Relaxed structures from a DFT study of one NH3 molecule on free-standing monolayer h-BN with a six-atom hole (one ring) whose 6 rim atoms each carry one H

They can include metastable forms, forms that only their symmetry keeps from distorting, and reference structures, such as a clean host or a free molecule. Many lattices were held, and may come from another functional. Learned potentials proposed many of the starting structures, and made any amorphous part.

A sheet (33 B, 9 H and 34 N atoms), relaxed in r2SCAN+rVV10:
76
Lattice="14.9898 0 0 -7.4949 12.9816 0 0 0 14" pbc="T T F"
H 1.507 0.874 5.619
H 13.482 0.871 5.65
H 7.491 11.241 5.64
B 2.528 1.461 5.806
B 12.461 1.46 5.832
B 7.494 10.062 5.817
N 3.752 0.729 5.896
N 11.238 0.729 5.929
N 2.506 2.885 5.919
N 12.483 2.884 5.928
N 6.25 9.369 5.924
N 8.739 9.368 5.901
B -4.994 10.094 5.923
N -4.951 11.513 5.937
H -5.824 12.018 5.934
B -3.743 12.259 5.92
N 6.248 0.722 5.991
N 8.741 0.722 6.005
B 5.003 1.446 5.962
B 7.495 1.443 6.008
B 9.987 1.446 5.982
H -0.001 1.927 6.011
N 0 2.936 5.996
N 5 2.887 5.984
N 7.495 2.886 6.017
N 9.99 2.887 5.994
B -1.25 3.609 5.962
B 1.249 3.61 5.96
B 3.753 3.61 5.975
B 6.248 3.607 6.01
B 8.742 3.607 6.013
B 11.236 3.61 5.98
N 3.749 5.05 6.007
N 6.246 5.048 6.019
N 8.743 5.048 6.017
N 11.24 5.05 6.001
N -1.252 5.053 5.978
N 1.252 5.053 5.98
B -2.499 5.771 5.988
B 0 5.771 5.989
B 2.498 5.771 5.995
B 4.997 5.769 6.014
B 7.495 5.767 6.011
B 9.992 5.769 6.006
N -2.498 7.212 5.988
N 0 7.213 6.002
N 2.498 7.212 6.002
N 4.996 7.209 6.008
N 7.495 7.208 5.987
N 9.993 7.21 5.99
B -3.746 7.932 5.975
B -1.249 7.933 5.993
B 1.248 7.933 6.003
B 3.746 7.932 5.997
B 6.245 7.926 5.978
B 8.744 7.926 5.964
N -3.745 9.37 5.95
N -1.249 9.375 5.989
N 1.248 9.375 6.004
N 3.744 9.371 5.984
B -2.497 10.096 5.964
B 0 10.096 5.995
B 2.497 10.096 5.992
B 4.993 10.095 5.963
N -2.493 11.539 5.95
N 0 11.539 5.992
N 2.492 11.539 5.982
N 4.951 11.513 5.996
H 5.825 12.019 6.006
B -1.247 12.26 5.976
B 1.247 12.26 5.992
B 3.744 12.259 5.964
N 0.032 0.002 7.958
H -6.634 12.491 8.279
H 0.064 0.926 8.381
H 6.731 12.506 8.371

A sheet (33 B, 9 H and 34 N atoms), relaxed in r2SCAN+rVV10:
76
Lattice="14.9898 0 0 -7.4949 12.9816 0 0 0 14" pbc="T T F"
H 12.46 1.446 5.531
H 13.198 0.063 6.053
H 14.026 1.504 6.052
N 13.119 1.067 6.208
B 12.551 1.395 7.79
N 3.745 0.72 7.933
N 6.244 0.713 7.938
N 8.739 0.71 7.933
N 11.23 0.702 7.889
H 1.484 0.855 7.872
B 5.001 1.437 7.939
B 7.496 1.432 7.936
B 10 1.426 7.909
B 2.523 1.452 7.916
N -0.009 2.938 7.946
N 2.5 2.876 7.936
N 4.996 2.877 7.939
N 7.494 2.874 7.933
N 9.992 2.873 7.898
N 12.492 2.886 7.887
B -1.27 3.615 7.937
B 1.243 3.606 7.934
B 3.751 3.601 7.937
B 6.249 3.596 7.938
B 8.748 3.591 7.923
B 11.25 3.59 7.909
N 1.248 5.047 7.91
N 3.746 5.04 7.929
N 6.244 5.037 7.939
N 8.742 5.036 7.936
N 11.239 5.04 7.934
N -1.256 5.058 7.929
B -2.506 5.767 7.932
B -0.006 5.767 7.922
B 2.495 5.763 7.916
B 4.995 5.758 7.934
B 7.495 5.754 7.941
B 9.992 5.756 7.939
N -2.505 7.208 7.93
N -0.005 7.208 7.92
N 2.493 7.203 7.914
N 4.992 7.199 7.932
N 7.491 7.198 7.946
N 9.989 7.2 7.943
B -3.752 7.923 7.936
B -1.255 7.926 7.926
B 1.243 7.925 7.917
B 3.741 7.921 7.918
B 6.241 7.914 7.942
B 8.741 7.914 7.945
N -3.751 9.362 7.935
N -1.256 9.367 7.926
N 1.24 9.364 7.92
N 3.738 9.359 7.914
N 6.244 9.36 7.942
N 8.734 9.36 7.939
B -4.997 10.084 7.941
B -2.503 10.087 7.931
B -0.008 10.087 7.925
B 2.487 10.085 7.923
B 4.983 10.083 7.939
B 7.489 10.053 7.923
H 7.486 11.251 7.88
N -2.499 11.53 7.932
N -0.01 11.528 7.928
N 2.476 11.522 7.931
B -3.747 12.249 7.938
B -1.253 12.251 7.933
B 1.237 12.25 7.931
B 3.719 12.255 7.94
N -4.952 11.501 7.95
N 4.935 11.502 7.952
H -5.823 12.004 7.968
H -0.023 1.942 8.102
H 5.791 12.012 8.108
H 13.434 0.887 8.469

A sheet (33 B, 9 H and 34 N atoms), relaxed in r2SCAN+rVV10:
76
Lattice="14.9898 0 0 -7.4949 12.9816 0 0 0 14" pbc="T T F"
H 1.56 0.896 5.537
H 0.027 1.954 5.885
N 4.955 11.514 5.938
H -5.788 12.025 5.908
H 5.826 12.017 5.914
N 6.254 0.723 6.043
N 8.749 0.726 6.003
N 11.248 0.732 5.981
H 13.509 0.866 6.022
B 7.497 1.445 6.028
B 9.992 1.449 5.999
B 12.47 1.464 6.004
N 7.5 2.888 6.042
N 9.997 2.89 6.022
N 12.493 2.889 6.02
N 0.013 2.95 6.04
B -1.24 3.618 6.041
B 1.273 3.628 6.046
B 8.745 3.609 6.038
B 11.242 3.614 6.032
N 6.252 5.049 6.042
N 1.26 5.071 6.046
N 3.754 5.053 6.035
N 8.749 5.05 6.049
B 2.509 5.78 6.033
B 5.001 5.769 6.025
B 7.499 5.767 6.04
N 2.508 7.221 6.018
N 5.005 7.212 6.002
N 7.502 7.211 6.028
B 1.259 7.939 6.026
B 3.755 7.936 5.998
B 6.253 7.927 6.003
B 8.752 7.927 6.042
N 1.259 9.38 6.012
N 3.754 9.375 5.979
N 6.26 9.373 5.988
N 8.749 9.373 6.035
B 0.011 10.1 6.03
B 2.506 10.1 5.987
B 5 10.096 5.965
B 7.504 10.066 6.018
H 7.506 11.264 6.039
N 0.013 11.541 6.024
N 2.502 11.543 5.979
B -1.234 12.263 6.043
B 1.256 12.264 6
B 3.75 12.262 5.962
N 3.764 0.715 6.11
B 4.993 1.439 6.077
N 2.502 2.9 6.099
N 5.002 2.887 6.084
B 3.744 3.603 6.071
B 6.245 3.604 6.056
N -1.245 5.059 6.071
N 11.247 5.053 6.06
B -2.492 5.776 6.072
B 0.009 5.78 6.055
B 9.998 5.771 6.059
N -2.49 7.215 6.079
N 0.008 7.22 6.051
N 10.001 7.212 6.066
B -3.738 7.934 6.078
B -1.239 7.938 6.064
N -3.735 9.372 6.084
N -1.237 9.377 6.057
B -4.98 10.096 6.059
B -2.484 10.098 6.067
N -4.932 11.515 6.063
N -2.473 11.535 6.061
B -3.715 12.268 6.063
B 2.443 1.41 6.209
N 1.885 1.097 7.793
H 0.978 1.534 7.95
H 1.809 0.094 7.957
H 2.547 1.482 8.463

A sheet (33 B, 9 H and 34 N atoms), relaxed in r2SCAN+rVV10:
76
Lattice="14.9898 0 0 -7.4949 12.9816 0 0 0 14" pbc="T T F"
H 12.43 1.475 5.538
H 13.171 0.088 6.043
H 14.003 1.528 6.041
N 13.096 1.091 6.205
B 12.545 1.411 7.793
N 11.225 0.717 7.899
B 9.995 1.441 7.934
N 9.986 2.889 7.926
N 12.487 2.902 7.898
B 11.244 3.605 7.934
N 1.244 5.061 7.944
N 2.489 7.217 7.949
N 3.733 9.374 7.945
N 3.74 0.734 8.041
N 6.239 0.728 8.015
N 8.734 0.725 7.972
H 1.48 0.867 7.992
B 7.491 1.447 7.99
B 2.518 1.466 8.012
B 4.996 1.451 8.022
N 2.496 2.89 7.993
N 4.992 2.892 8.003
N 7.489 2.889 7.979
N -0.014 2.952 7.952
B -1.274 3.629 7.951
B 1.239 3.62 7.966
B 3.746 3.616 7.99
B 6.244 3.611 7.989
B 8.743 3.607 7.961
N -1.261 5.072 7.959
N 3.741 5.055 7.968
N 6.239 5.052 7.983
N 8.737 5.051 7.979
N 11.234 5.055 7.972
B -2.511 5.781 7.974
B -0.01 5.782 7.957
B 2.491 5.777 7.953
B 4.991 5.773 7.974
B 7.49 5.769 7.99
B 9.987 5.771 7.99
N -2.509 7.223 7.993
N -0.01 7.222 7.965
N 4.988 7.214 7.969
N 7.486 7.213 8.005
N 9.984 7.214 8.015
B -3.757 7.938 8.015
B -1.26 7.941 7.987
B 1.238 7.939 7.958
B 3.737 7.936 7.953
B 6.237 7.929 7.992
B 8.736 7.929 8.023
N -3.755 9.376 8.035
N -1.26 9.382 8.003
N 1.235 9.379 7.965
N 6.239 9.375 7.996
N 8.729 9.375 8.041
B -2.508 10.102 8.027
B -0.012 10.102 7.988
B 2.483 10.1 7.957
B 4.979 10.099 7.968
B 7.485 10.068 8.014
H 7.484 11.266 7.995
N -2.503 11.545 8.036
N -0.015 11.543 7.993
N 2.471 11.537 7.96
N 4.931 11.517 7.954
B -1.258 12.266 8.016
B 1.233 12.265 7.975
B 3.714 12.27 7.953
H -0.028 1.954 8.101
B -5.001 10.098 8.06
N -4.956 11.515 8.096
H -5.826 12.018 8.126
H 5.788 12.029 8.104
B -3.751 12.263 8.06
H 13.432 0.899 8.462
